Relaxed surfaces of ScFe3Co4 (Im-3m)

Miller indices refer to the conventional cell with roughly a = 5.8 Å. A slab's termination, or an adsorbate's site, needn't be the most stable one. Unless it was free, the lattice is the bulk crystal's, which may come from another functional.

A (110) slab (12 Co, 9 Fe and 3 Sc atoms, net moment 43.5 μB), relaxed in r2SCAN with the first 8 atoms held:
24
Lattice="5.0346 0 0 -1.6782 4.7467 0 0 0 25.1769" pbc="T T F"
Co 0.839 1.187 11.561
Fe 3.356 1.187 11.561
Fe 0 3.56 11.561
Co 2.517 3.56 11.561
Fe 0 0 13.616
Co 2.517 0 13.616
Co -0.839 2.373 13.616
Sc 1.678 2.373 13.616
Co 0.873 1.235 7.463
Fe 3.347 1.193 7.531
Co 2.483 3.512 7.463
Fe 0.009 3.553 7.531
Sc 0 0 9.478
Co 2.517 0 9.526
Co -0.839 2.373 9.526
Fe 1.678 2.373 9.484
Co 0.806 1.14 15.677
Fe 3.377 1.172 15.658
Fe -0.021 3.575 15.658
Co 2.55 3.606 15.677
Co 2.517 0 17.508
Co -0.839 2.373 17.508
Fe 1.678 2.373 17.563
Sc 0 0 18.086

A (211) slab (20 Co, 15 Fe and 5 Sc atoms, net moment 73.4 μB), relaxed in r2SCAN:
40
Lattice="5.0346 0 0 0 8.2215 0 0 0 26.7667" pbc="T T F"
Co 4.242 1.893 7.669
Fe 1.671 2.031 7.701
Sc 4.987 4.33 8.291
Co 2.525 8.191 8.644
Fe 5.004 8.18 8.747
Co 2.473 4.035 8.835
Fe 3.378 2.072 9.835
Fe 3.367 6.144 9.844
Co 0.793 2.125 9.856
Co 0.855 6.139 9.862
Sc 1.69 0.013 10.994
Fe 1.65 4.117 11.017
Co 4.226 4.122 10.958
Co 4.205 8.219 11.047
Co 2.512 2.063 12.21
Fe 5.025 2.067 12.213
Fe 0.01 6.167 12.192
Co 2.526 6.179 12.209
Co 0.839 0.005 13.383
Fe 3.356 0.003 13.383
Co 0.839 4.119 13.383
Sc 3.356 4.123 13.383
Fe 1.688 2.067 14.554
Co 4.201 2.063 14.556
Fe 1.668 6.167 14.574
Co 4.187 6.179 14.557
Fe 0.028 4.117 15.75
Co 2.508 8.219 15.72
Sc 5.023 0.013 15.773
Co 2.487 4.122 15.809
Co 0.886 2.125 16.91
Fe 3.334 2.072 16.931
Co 0.823 6.139 16.904
Fe 3.345 6.144 16.923
Co 4.24 4.035 17.932
Fe 1.708 8.18 18.019
Co 4.188 8.191 18.123
Sc 1.726 4.33 18.476
Co 2.471 1.893 19.098
Fe 0.007 2.031 19.065

A (321) slab (28 Co, 21 Fe and 7 Sc atoms, net moment 102 μB), relaxed in r2SCAN with the first 24 atoms held:
56
Lattice="5.0346 0 0 -1.6782 12.5585 0 0 0 26.5529" pbc="T T F"
Fe 1.678 2.243 11.334
Co 4.196 2.243 11.334
Co 0.839 8.522 11.334
Fe 3.356 8.522 11.334
Fe 0 0 12.111
Co 2.517 0 12.111
Co -0.839 6.279 12.111
Sc 1.678 6.279 12.111
Fe 0 4.037 12.888
Co 2.517 4.037 12.888
Co -0.839 10.316 12.888
Fe 1.678 10.316 12.888
Co 0.839 1.794 13.665
Sc 3.356 1.794 13.665
Fe 0 8.073 13.665
Co 2.517 8.073 13.665
Co 0.839 5.831 14.442
Fe 3.356 5.831 14.442
Fe 0 12.11 14.442
Co 2.517 12.11 14.442
Fe 1.678 3.588 15.219
Co 4.196 3.588 15.219
Co 0.839 9.867 15.219
Sc 3.356 9.867 15.219
Co 4.248 0.711 7.648
Fe 1.672 0.826 7.682
Co 0.891 11.197 8.264
Fe 3.349 11.197 8.341
Sc -0.046 2.975 8.72
Co -0.861 8.9 9.05
Fe 1.697 8.968 9.097
Co 2.478 2.574 9.179
Co 0.796 0.518 9.829
Fe 3.379 0.462 9.803
Co 2.519 6.75 9.773
Fe -0.03 6.701 9.855
Sc -0.002 10.769 10.542
Co 0.838 4.461 10.586
Fe 3.352 4.467 10.568
Co 2.517 10.755 10.598
Co -0.839 7.597 15.935
Fe 0.034 1.331 15.969
Co 2.497 1.295 16.018
Fe 1.68 7.584 15.976
Co 2.52 5.313 16.571
Co -0.795 11.704 16.753
Fe 1.659 11.654 16.763
Sc 0.011 5.518 17.141
Co 0.841 3.058 17.353
Fe 3.367 3.077 17.414
Fe 0.024 9.372 17.44
Co 2.517 9.38 17.53
Co 4.234 0.837 18.098
Sc 1.722 0.996 18.652
Co 0.785 11.067 18.856
Fe 3.349 11.217 18.854

A (310) slab (24 Co, 18 Fe and 6 Sc atoms, net moment 89.1 μB), relaxed in r2SCAN with the first 16 atoms held:
48
Lattice="5.8135 0 0 -2.9067 9.1919 0 0 0 25.0111" pbc="T T F"
Co 1.453 1.838 11.127
Co 4.36 1.838 11.127
Fe 0 6.434 11.127
Fe 2.907 6.434 11.127
Fe 0 0 12.046
Sc 2.907 0 12.046
Co -1.453 4.596 12.046
Co 1.453 4.596 12.046
Fe 0 2.758 12.965
Fe 2.907 2.758 12.965
Co -1.453 7.354 12.965
Co 1.453 7.354 12.965
Co 1.453 0.919 13.884
Co 4.36 0.919 13.884
Fe 0 5.515 13.884
Sc 2.907 5.515 13.884
Co 1.668 0.244 7.633
Co 4.145 0.244 7.633
Fe 0 4.609 7.608
Fe 2.907 4.443 7.673
Sc 2.907 7.386 7.981
Co 1.461 2.719 8.377
Co 4.353 2.719 8.377
Fe 0 7.447 8.456
Fe 0 0.897 9.277
Co -1.479 5.571 9.268
Co 1.479 5.571 9.268
Fe 2.907 0.96 9.386
Sc 0 3.678 10.194
Fe 2.907 3.659 10.226
Co -1.509 8.237 10.178
Co 1.509 8.237 10.178
Co 1.438 3.655 14.773
Co 4.375 3.655 14.773
Fe 0 8.256 14.783
Fe 2.907 8.29 14.767
Co -1.389 6.432 15.718
Co 1.389 6.432 15.718
Fe 2.907 1.845 15.782
Sc 0 1.78 15.885
Co -1.358 9.056 16.542
Co 1.358 9.056 16.542
Fe 0 4.554 16.554
Fe 2.907 4.644 16.581
Fe 2.907 7.424 17.257
Co 1.572 2.961 17.463
Co 4.241 2.961 17.463
Sc 0 7.271 17.761
